Relaxed surfaces of CaMoO3 (Pnma)

Miller indices refer to the conventional cell with roughly a = 5.6 Å, b = 7.7 Å, c = 5.5 Å. A slab's termination, or an adsorbate's site, needn't be the most stable one. Unless it was free, the lattice is the bulk crystal's, which may come from another functional.

A (010) slab (8 Ca, 8 Mo and 24 O atoms), relaxed in r2SCAN with the first 14 atoms held:
40
Lattice="5.4486 0 0 0 5.6668 0 0 0 28.7983" pbc="T T F"
O 3.823 1.134 12.912
O 4.35 3.967 12.912
Mo 2.724 2.826 13.264
Mo 0 5.659 13.264
O 1.098 1.685 13.616
O 1.626 4.518 13.616
Ca 2.635 0.297 15.184
O 3.182 2.698 15.183
Ca 0.089 3.13 15.184
O 4.991 5.531 15.183
O 1.076 1.657 16.746
O 1.648 4.49 16.746
Mo 2.724 2.822 17.1
Mo 0 5.655 17.1
O 3.178 2.601 7.514
O 4.995 5.434 7.514
Ca 2.831 0.34 7.761
Ca 5.341 3.174 7.761
O 1.062 1.673 9.049
O 1.662 4.506 9.049
Mo 0.025 0.015 9.396
Mo 2.699 2.848 9.396
O 3.768 1.126 9.774
O 4.404 3.959 9.774
O 0.433 0.113 11.34
O 2.291 2.946 11.34
Ca 5.353 2.514 11.388
Ca 2.82 5.347 11.388
O 3.809 1.154 17.477
O 4.363 3.988 17.477
O 0.527 0.08 18.993
O 2.198 2.913 18.993
Ca 5.342 2.55 19.106
Ca 2.832 5.383 19.107
O 4.001 1.241 20.658
O 4.173 4.074 20.658
Mo 2.655 2.721 20.885
Mo 0.071 5.554 20.885
O 1.284 1.402 21.169
O 1.443 4.236 21.169

A (010) slab (8 Ca, 8 Mo and 24 O atoms), relaxed in r2SCAN with the first 14 atoms held:
40
Lattice="5.4486 0 0 0 5.6668 0 0 0 28.8036" pbc="T T F"
Mo 2.724 2.826 11.7
Mo 0 5.659 11.7
O 1.098 1.685 12.052
O 1.626 4.518 12.052
Ca 2.635 0.297 13.621
O 3.182 2.698 13.619
Ca 0.089 3.13 13.621
O 4.991 5.531 13.619
O 1.076 1.657 15.183
O 1.648 4.49 15.183
Mo 2.724 2.822 15.537
Mo 0 5.655 15.537
O 3.801 1.153 15.891
O 4.372 3.987 15.891
O 1.282 1.447 7.632
O 1.443 4.281 7.631
Mo 2.654 2.75 7.92
Mo 0.07 5.583 7.92
O 3.995 1.264 8.147
O 4.178 4.097 8.147
Ca 5.356 2.569 9.692
Ca 2.817 5.402 9.692
O 0.526 0.201 9.807
O 2.198 3.035 9.807
O 3.821 1.139 11.337
O 4.352 3.972 11.337
Ca 5.355 2.513 17.406
Ca 2.818 5.346 17.406
O 0.425 0.107 17.459
O 2.299 2.94 17.458
O 3.789 1.1 19.038
O 4.384 3.934 19.038
Mo 0.025 0.013 19.397
Mo 2.699 2.846 19.397
O 1.08 1.7 19.743
O 1.645 4.533 19.742
Ca 2.83 0.349 21.044
Ca 5.343 3.182 21.044
O 3.176 2.629 21.285
O 4.998 5.462 21.284

A (110) slab (12 Ca, 12 Mo and 36 O atoms), relaxed in r2SCAN:
60
Lattice="5.4486 0 0 0 9.543 0 0 0 28.89" pbc="T T F"
O 4.826 0.918 7.238
O 2.236 4.25 7.344
Ca 2.866 1.857 7.825
O 1.89 9.4 7.929
Mo 0.23 0.367 8.673
Mo 2.738 4.998 8.846
O 4.051 6.266 9.216
O 1.162 1.812 9.551
O 3.441 3.428 9.62
Ca 2.775 8.309 9.7
O 3.977 0.756 9.871
O 0.429 8.414 9.9
O 1.412 5.584 10.073
Ca 0.078 3.575 10.405
Mo 5.3 6.722 10.936
Mo 2.749 1.981 10.994
O 3.736 7.722 11.734
Ca 5.259 0.137 11.979
O 4.782 5.046 12.023
O 2.112 0.47 12.214
O 4.349 2.302 12.186
O 1.593 3.273 12.176
Ca 2.513 5.389 12.45
O 1.01 7.371 12.505
Mo 5.382 3.642 13.341
Mo 2.621 8.395 13.282
O 4.215 9.394 14.067
Ca 2.724 1.889 14.168
O 3.062 6.802 14.332
O 3.719 4.014 14.447
O 0.995 4.958 14.444
O 0.337 2.169 14.558
Ca 5.448 7.082 14.723
O 1.491 9.121 14.823
Mo 2.657 5.33 15.549
Mo 5.346 0.576 15.608
O 3.734 1.6 16.385
Ca 5.238 3.583 16.44
O 4.318 5.699 16.714
O 1.626 6.67 16.705
O 4.836 8.502 16.677
O 2.058 3.926 16.867
Ca 2.535 8.835 16.911
O 1.012 1.25 17.156
Mo 0.025 6.99 17.896
Mo 2.575 2.249 17.954
Ca 2.803 5.397 18.485
O 4.136 3.388 18.817
O 3.153 0.558 18.99
O 1.253 8.216 19.019
Ca 0.05 0.663 19.19
O 0.717 5.544 19.271
O 3.887 7.16 19.339
O 1.327 2.706 19.674
Mo 0.013 3.974 20.044
Mo 2.955 8.604 20.217
O 4.615 9.114 20.961
Ca 0.141 7.114 21.065
O 4.96 4.722 21.546
O 2.101 8.054 21.652

A (101) slab (12 Ca, 12 Mo and 36 O atoms, net moment 0.2 μB), relaxed in r2SCAN with the first 20 atoms held:
60
Lattice="7.6726 0 0 0.0056 7.8613 0 0 0 25.5326" pbc="T T F"
O 1.913 3.242 11.438
O 4.184 1.486 11.474
O 7.314 1.519 11.473
O 5.751 6.991 11.612
Mo 3.831 3.468 11.855
Mo 7.667 3.468 11.855
Mo 3.834 7.399 11.855
Mo 7.67 7.399 11.855
O 1.916 7.806 12.097
O 0.347 5.417 12.236
O 3.478 5.45 12.235
O 5.748 3.694 12.272
Ca 5.744 1.584 13.542
Ca 5.747 5.639 13.671
O 0.345 3.009 13.82
O 3.475 3.011 13.787
O 7.317 7.703 13.817
O 4.186 7.701 13.85
Ca 1.915 5.074 13.966
Ca 1.912 1.267 14.095
O 1.914 7.449 7.618
O 4.008 5.544 7.703
O 7.492 5.545 7.71
O 5.753 3.372 7.752
Mo 3.844 3.613 8.026
Mo 7.654 3.614 8.035
Mo 0.054 7.464 7.998
Mo 3.778 7.464 7.996
O 1.911 3.743 8.129
O 5.753 7.636 8.2
O 0.134 1.615 8.323
O 3.688 1.614 8.318
Ca 5.745 1.706 9.643
Ca 5.745 5.645 9.551
Ca 1.914 1.352 9.918
O 4.142 3.962 9.913
O 7.359 3.976 9.914
O 0.367 7.091 9.879
O 3.467 7.082 9.876
Ca 1.914 5.309 10.081
O 4.192 5.289 15.436
O 7.293 5.291 15.44
O 1.92 7.016 15.423
O 5.748 2.891 15.497
Mo 3.818 3.337 15.802
Mo 7.672 3.327 15.82
Mo 7.643 7.246 15.825
Mo 3.869 7.259 15.826
O 1.901 3.711 15.991
O 0.332 1.349 16.215
O 3.498 1.368 16.229
O 5.756 7.516 16.25
Ca 5.706 1.778 17.481
Ca 5.75 5.309 17.453
Ca 1.903 0.684 17.73
O 7.263 3.561 17.747
Ca 1.976 5.179 17.745
O 4.17 3.619 17.766
O 0.383 6.815 17.775
O 3.482 6.857 17.785

A (100) slab (8 Ca, 8 Mo and 24 O atoms), relaxed in r2SCAN:
40
Lattice="5.4486 0 0 0 7.6726 0 0 0 25.8507" pbc="T T F"
O 1.699 4.004 7.684
O 1.7 7.523 7.69
O 4.982 5.764 8.394
Ca 2.721 1.928 8.516
Mo 0.176 3.915 8.667
Mo 0.175 7.61 8.669
O 0.438 1.928 8.93
Ca 2.787 5.763 8.896
O 3.811 0.3 9.787
O 3.81 3.555 9.788
O 0.968 4.196 10.444
O 0.969 7.335 10.446
Ca 5.312 1.929 11.196
O 3.133 5.765 11.356
Mo 2.704 0.002 11.49
Mo 2.704 3.856 11.49
O 2.274 1.929 11.567
Ca 0.026 5.765 11.885
O 4.324 0.34 12.665
O 4.324 3.517 12.664
O 1.6 4.177 13.187
O 1.6 7.353 13.187
Ca 2.751 1.929 13.966
O 4.998 5.765 14.284
Mo 5.428 0.019 14.361
Mo 5.428 3.838 14.361
O 0.408 1.929 14.495
Ca 2.588 5.765 14.655
O 3.693 0.359 15.407
O 3.693 3.499 15.407
O 1.086 4.137 16.063
O 1.086 7.392 16.063
O 3.162 5.765 16.922
Ca 0.062 1.928 16.956
Mo 2.9 0.081 17.184
Mo 2.899 3.776 17.183
Ca 5.445 5.765 17.334
O 2.257 1.929 17.458
O 4.424 0.169 18.164
O 4.424 3.688 18.163

A (121) slab (16 Ca, 16 Mo and 48 O atoms, net moment 0.1 μB), relaxed in r2SCAN:
80
Lattice="7.8613 0 0 -0.3139 10.9844 0 0 0 25.654" pbc="T T F"
O 7.284 9.314 7.558
O 7.671 3.612 7.749
O 4.099 7.018 7.741
O 3.776 1.551 7.753
O 1.978 5.281 8.279
Ca 5.732 2.704 8.625
Ca 1.952 2.762 8.565
Mo 4.04 0.018 8.735
Mo 0.056 5.182 8.673
Mo 3.894 5.482 8.685
O 1.826 10.366 8.738
Mo -0.21 10.658 8.655
O 6.055 0.368 8.815
Ca 5.942 7.931 8.869
Ca 2.182 8.05 8.934
O 5.894 5.349 9.065
O 0.187 7.031 9.71
O 3.704 3.708 9.817
O 4.196 9.201 9.784
O 0.61 1.417 9.892
O 0.402 4.305 10.4
O 3.444 6.437 10.372
O 7.437 9.739 10.393
O 3.865 0.779 10.551
O 6.032 2.585 10.94
Ca 5.643 10.968 11.286
Mo 0.14 2.54 11.445
O 5.876 7.518 11.412
Mo -0.01 8.01 11.423
O 1.968 8.536 11.406
Ca 1.554 10.899 11.362
Mo 4.089 2.572 11.46
Ca 6.215 5.195 11.489
Mo 3.95 8.063 11.468
Ca 2.176 5.084 11.716
O 2.13 2.553 11.939
O 0.404 6.412 12.528
O 7.71 0.901 12.552
O 4.311 4.174 12.583
O 4.293 9.533 12.683
O 7.636 3.746 12.971
O 4.533 1.394 13.102
O 3.664 6.867 13.126
O -0.242 9.105 13.071
O 1.938 10.726 13.715
Ca 1.892 8.195 13.938
O 2.1 4.743 14.248
Mo 0.118 5.216 14.186
Mo 4.078 5.269 14.231
O 6.054 5.761 14.242
Ca 5.715 8.084 14.165
Mo -0.021 10.707 14.194
Mo 3.929 10.739 14.209
Ca 2.515 2.38 14.292
Ca 6.287 2.311 14.368
O 5.897 10.693 14.714
O 0.517 1.515 15.103
O 4.492 3.54 15.261
O 0.624 6.842 15.282
O 3.666 8.974 15.254
O 3.772 0.877 15.762
O 0.364 9.571 15.837
O 7.733 4.078 15.87
O 3.881 6.248 15.944
O 6.036 7.93 16.589
Ca 1.887 5.229 16.72
O 6.189 1.927 16.839
Ca 5.987 5.348 16.785
Mo 0.342 2.276 16.919
O 2.243 2.913 16.916
Mo 4.279 2.62 16.999
Mo 0.174 7.797 16.969
Mo 4.013 8.097 16.981
Ca 6.197 10.575 17.029
Ca 2.116 10.517 17.089
O 2.09 7.998 17.375
O 0.606 0.743 17.901
O -0.031 6.261 17.913
O 4.259 9.667 17.905
O 4.646 3.964 18.096
